Relaxed surfaces of Ca2Sb2O7 (Imma)

Miller indices refer to the conventional cell with roughly a = 7.3 Å, b = 10.2 Å, c = 7.5 Å. A slab's termination, or an adsorbate's site, needn't be the most stable one. Unless it was free, the lattice is the bulk crystal's, which may come from another functional.

A (110) slab (16 Ca, 56 O and 16 Sb atoms), relaxed in r2SCAN with the first 38 atoms held:
88
Lattice="7.3154 0 0 0.3315 12.8563 0 0 0 26.9192" pbc="T T F"
O 5.448 3.471 11.414
O 3.801 5.889 11.434
O 1.956 9.899 11.414
O 7.625 12.317 11.434
Ca 0.082 2.127 11.972
Ca 3.74 2.127 11.972
Sb 1.994 5.341 11.972
Sb 5.652 5.341 11.972
Ca 0.248 8.555 11.972
Ca 3.906 8.555 11.972
Sb 2.16 11.769 11.972
Sb 5.818 11.769 11.972
O 2.032 0.782 12.531
O 0.187 4.792 12.51
O 5.855 7.21 12.531
O 4.01 11.22 12.51
O 5.408 0.582 13.003
O 1.916 7.01 13.003
O 2.537 4.172 13.46
O 6.36 10.6 13.46
O 5.327 4.982 13.916
O 1.835 11.41 13.916
O 7.114 2.11 14.389
O 4.203 2.403 14.409
O 3.622 8.539 14.389
O 0.711 8.831 14.409
Ca 1.911 1.039 14.947
Sb 5.568 1.039 14.947
Ca 0.165 4.253 14.947
Sb 3.822 4.253 14.947
Sb 2.076 7.467 14.947
Ca 5.734 7.467 14.947
Sb 0.331 10.681 14.947
Ca 3.988 10.681 14.947
O 3.442 6.103 15.485
O 0.531 6.396 15.505
O 7.265 12.531 15.485
O 4.354 12.824 15.505
O 5.925 7.552 7.913
O 5.233 0.727 8.012
O 1.704 7.356 8.023
O 0.439 4.606 8.354
O 7.172 10.565 8.401
O 4.314 10.898 8.425
O 3.36 4.262 8.495
Ca 3.722 6.49 8.895
Sb 7.476 6.616 8.892
Ca 5.536 3.305 9
Sb 5.774 9.393 9.021
Ca 2 9.553 9.028
Ca 7.459 12.737 9.033
Sb 4.141 12.777 8.977
Sb 1.807 3.332 9.082
O 3.069 1.761 9.227
O 0.289 2.144 9.372
O 4.108 8.58 9.64
O 7.274 8.345 9.848
O 2.463 12.145 9.89
O 5.993 5.697 9.965
O 1.485 6.318 10.404
O 4.877 0.166 10.583
O 5.847 10.131 10.928
O 2.02 3.559 11.012
O 2.325 3.423 15.935
O 6.111 9.906 15.891
O 5.223 4.262 16.276
O 1.522 10.74 16.484
O 2.157 7.948 16.886
O 5.74 1.521 17.043
O 3.983 10.14 17.279
O 5.592 7.701 17.436
O 0.172 3.578 17.461
O 1.773 1.283 17.603
Sb 2.065 3.173 17.846
Sb 5.832 9.593 17.792
Sb 5.583 3.332 17.899
Ca 0.324 6.536 17.9
Ca 0.515 12.505 17.876
Ca 4.013 12.571 17.971
Sb 2.211 9.596 18.121
Ca 3.819 6.561 18.282
O 3.85 2.613 18.536
O 2.183 4.955 18.468
O 0.278 9.02 18.488
O 5.974 11.371 18.487
O 5.617 4.935 18.893
O 2.206 11.377 18.884
O 3.036 8.394 19.323

A (001) slab (12 Ca, 42 O and 12 Sb atoms), relaxed in r2SCAN:
66
Lattice="7.3143 0 0 0 10.2283 0 0 0 27.188" pbc="T T F"
O 1.578 4.041 7.504
O 5.737 4.041 7.504
Ca 3.657 5.193 7.874
Sb 0 4.928 8.098
O 1.385 6.506 8.286
O 5.929 6.506 8.286
O 3.657 7.383 9.094
Ca 1.797 2.529 9.762
Ca 5.517 2.529 9.762
O 0 1.368 9.859
O 0 4.278 9.86
O 3.657 4.372 9.94
Sb 1.846 7.487 9.867
Sb 5.469 7.487 9.867
O 3.657 1.139 10.015
O 0 7.875 10.396
O 2.147 9.092 10.857
O 5.167 9.092 10.857
O 2.055 6.302 11.352
O 5.26 6.302 11.352
Ca 0 0.029 11.48
Sb 3.657 0.024 11.573
Sb 3.657 5.044 11.738
Ca 0 4.826 11.929
O 2.091 1.078 12.224
O 5.223 1.078 12.224
O 2.169 3.81 12.202
O 5.145 3.81 12.202
O 0 2.574 12.918
O 3.657 9.143 13.217
O 3.657 6.046 13.408
Sb 1.829 2.426 13.594
Sb 5.486 2.426 13.594
Ca 1.829 7.636 13.594
Ca 5.486 7.636 13.594
O 0 6.046 13.78
O 0 9.143 13.971
O 3.657 2.574 14.27
O 1.566 1.078 14.964
O 5.748 1.078 14.964
O 1.488 3.81 14.986
O 5.826 3.81 14.986
Ca 3.657 4.826 15.259
Sb 0 5.044 15.45
Sb 0 0.024 15.615
Ca 3.657 0.029 15.708
O 1.602 6.302 15.836
O 5.712 6.302 15.836
O 1.51 9.092 16.331
O 5.804 9.092 16.331
O 3.657 7.875 16.792
O 0 1.139 17.173
O 0 4.372 17.248
O 3.657 1.368 17.329
O 3.657 4.278 17.328
Sb 1.812 7.487 17.321
Sb 5.503 7.487 17.321
Ca 1.86 2.529 17.426
Ca 5.455 2.529 17.426
O 0 7.383 18.094
O 2.272 6.506 18.902
O 5.042 6.506 18.902
Sb 3.657 4.928 19.09
Ca 0 5.193 19.314
O 2.08 4.041 19.684
O 5.235 4.041 19.684

A (110) slab (8 Ca, 28 O and 8 Sb atoms), relaxed in r2SCAN with the first 17 atoms held:
44
Lattice="7.3154 0 0 3.4919 6.4281 0 0 0 26.4626" pbc="T T F"
O 3.374 0.016 11.414
O 3.955 6.152 11.434
Sb 1.828 1.087 11.972
Ca 5.486 1.087 11.972
Sb 3.574 4.302 11.972
Ca 7.232 4.302 11.972
O 7.598 2.159 12.531
O 3.193 2.452 12.51
O 9.385 5.03 13.003
O 4.86 4.221 13.46
O 1.989 0.631 13.916
O 5.365 0.83 14.389
O 7.21 4.841 14.409
Ca 3.657 2.175 14.947
Ca 7.314 2.175 14.947
Sb 5.403 5.389 14.947
Sb 9.06 5.389 14.947
O 8.181 2.123 7.646
O 9.092 5.09 8.153
O 3.613 2.699 8.497
O 5.254 5.045 8.469
Ca 0.089 0.16 8.642
Sb 9.041 3.29 8.896
Ca 7.205 6.368 8.996
Sb 5.388 3.267 9.139
O 5.654 1.375 9.496
O 7.229 3.804 9.658
O 1.712 1.584 10.054
O 9.541 4.273 10.605
O 5.108 3.514 11.067
O 1.93 3.531 15.626
O 3.592 5.904 15.566
O 5.403 3.688 15.967
O 2.422 0.082 16.468
O 8.739 5.775 17.092
O 4.166 1.901 17.401
O 7.024 2.151 17.613
Sb 5.493 3.314 17.865
Ca 3.749 6.422 17.872
Sb 3.609 0.08 18.006
Ca 1.881 3.237 17.962
O 3.976 4.276 18.536
O 6.836 4.604 18.595
O 2.162 0.939 18.94

A (011) slab (8 Ca, 28 O and 8 Sb atoms), relaxed in r2SCAN with the first 19 atoms held:
44
Lattice="7.3154 0 0 -3.6587 6.3347 0 0 0 27.0948" pbc="T T F"
Ca 0 0 11.625
Sb 3.658 0 11.625
Sb -1.829 3.167 11.625
Sb 1.828 3.167 11.625
O -0.022 2.474 11.956
O 1.503 5.116 11.956
O 4.943 1.369 12.212
O -1.907 3.562 13.547
O -0.382 6.205 13.547
O 2.032 3.05 13.573
O -3.293 6.123 13.829
Ca 0.082 2.064 14.644
Ca 3.74 2.064 14.644
Sb -1.747 5.231 14.644
Ca 1.911 5.231 14.644
O -0.201 4.339 15.458
O 2.072 0.565 15.74
O 5.448 1.078 15.715
O 4.203 4.258 15.74
O 1.699 5.644 7.625
O 3.978 2.017 7.708
O -1.906 5.41 7.958
Ca 3.576 4.338 8.438
Sb 5.328 0.98 8.576
Ca -0.118 4.442 8.639
Ca 1.946 1.094 8.757
O -0.278 0.506 9.362
O 3.988 0.157 9.738
O 5.579 2.747 9.676
O 1.602 3.309 9.692
O -1.292 4.974 11.1
O 2.155 1.218 11.32
O 3.68 3.869 11.333
O 2.446 2.81 16.505
Sb 5.592 0.995 17.587
Sb 2.023 1.175 17.649
Sb 3.651 3.995 17.649
O 0.115 1.72 17.718
O 2.225 5.375 17.717
Ca -0.111 4.287 17.762
O 3.794 0.358 18.073
O 5.244 2.87 18.073
O -2.232 5.511 18.156
O 2.543 2.755 18.928

A (013) slab (20 Ca, 70 O and 20 Sb atoms), relaxed in r2SCAN with the first 44 atoms held:
110
Lattice="7.3143 0 0 -3.6572 15.7917 0 0 0 27.8384" pbc="T T F"
O 3.657 9.41 11.996
O 3.657 13.037 12.024
O 2.132 3.907 12.065
O 5.183 3.907 12.065
O 0 9.485 12.305
O -1.526 14.505 12.354
O 1.526 14.505 12.354
Ca 0 0 12.529
Sb 3.657 0 12.529
Ca -1.829 7.896 12.529
Ca 1.829 7.896 12.529
O 2.132 1.287 12.704
O 5.183 1.287 12.704
O 3.657 6.306 12.753
O 0 2.755 13.034
O -1.526 11.885 12.993
O 1.526 11.885 12.993
O 0 6.382 13.062
Sb 1.829 2.927 13.74
Sb 5.486 2.927 13.74
Sb 0 10.823 13.74
Ca 3.657 10.823 13.74
O 3.657 3.099 14.446
O 0 15.264 14.419
O -1.526 9.761 14.487
O 1.526 9.761 14.487
O 3.657 15.34 14.728
O 1.526 4.568 14.777
O 5.789 4.568 14.777
Sb 0 5.854 14.951
Ca 3.657 5.854 14.951
Ca -1.829 13.75 14.951
Ca 1.829 13.75 14.951
O -1.526 7.141 15.126
O 1.526 7.141 15.126
O 0 12.161 15.175
O 1.526 1.948 15.415
O 5.789 1.948 15.415
O 3.657 8.609 15.456
O 3.657 12.236 15.484
Sb 0 0.886 16.162
Ca 3.657 0.886 16.162
Sb -1.829 8.781 16.162
Sb 1.829 8.781 16.162
O 1.619 3.023 7.466
O 5.695 3.022 7.466
Ca 3.657 4.232 7.55
O 1.345 5.556 7.685
O 5.97 5.556 7.685
Sb 0 3.961 7.829
O 3.657 6.692 8.139
O 1.581 0.15 8.213
O 5.733 0.15 8.213
Sb 1.841 6.976 8.88
Sb 5.473 6.976 8.88
Ca 0 14.861 8.891
Sb 3.657 15.219 9.023
O 0 7.64 9.281
O 2.222 8.86 9.39
O 5.092 8.861 9.389
O 0 3.577 9.7
O -2.242 13.876 9.666
O 2.242 13.876 9.666
O 3.657 3.83 9.778
Ca 1.856 2.009 9.887
Ca 5.458 2.009 9.886
Ca -0.001 10.08 10.092
Sb 3.657 9.983 10.19
O -2.144 11.202 10.279
O 2.144 11.202 10.279
O 0 0.714 10.448
O 3.657 0.489 10.601
O 2.085 6.188 10.62
O 5.229 6.189 10.62
O 0 12.654 10.58
Sb -1.844 12.897 11.301
Sb 1.844 12.897 11.301
Sb 3.657 4.97 11.351
Ca 0 4.779 11.544
O 0 9.126 16.744
O 0 5.374 16.828
O -2.059 15.513 16.878
O 2.059 15.513 16.878
O 3.657 5.385 17.062
O -2.149 10.458 17.145
O 2.149 10.458 17.145
Ca 0 11.436 17.418
Sb 3.657 11.715 17.402
Ca 1.86 3.804 17.497
Ca 5.454 3.804 17.497
O 3.657 2.481 17.639
O 0 2.044 17.663
O -2.041 12.972 17.664
O 2.041 12.972 17.665
O 2.137 7.826 17.816
O 5.177 7.826 17.816
Sb -1.924 14.669 18.621
Sb 1.924 14.669 18.621
Sb 3.657 6.463 18.707
Ca 0 6.645 18.689
O 0 14.694 18.992
O 2.028 5.51 19.197
O 5.286 5.51 19.197
O 3.657 11.174 19.241
Ca -2.112 9.446 19.506
Ca 2.112 9.446 19.506
O 0 10.301 19.519
O 3.657 14.851 19.491
O 0 8.893 19.946
O 3.657 7.897 20.026
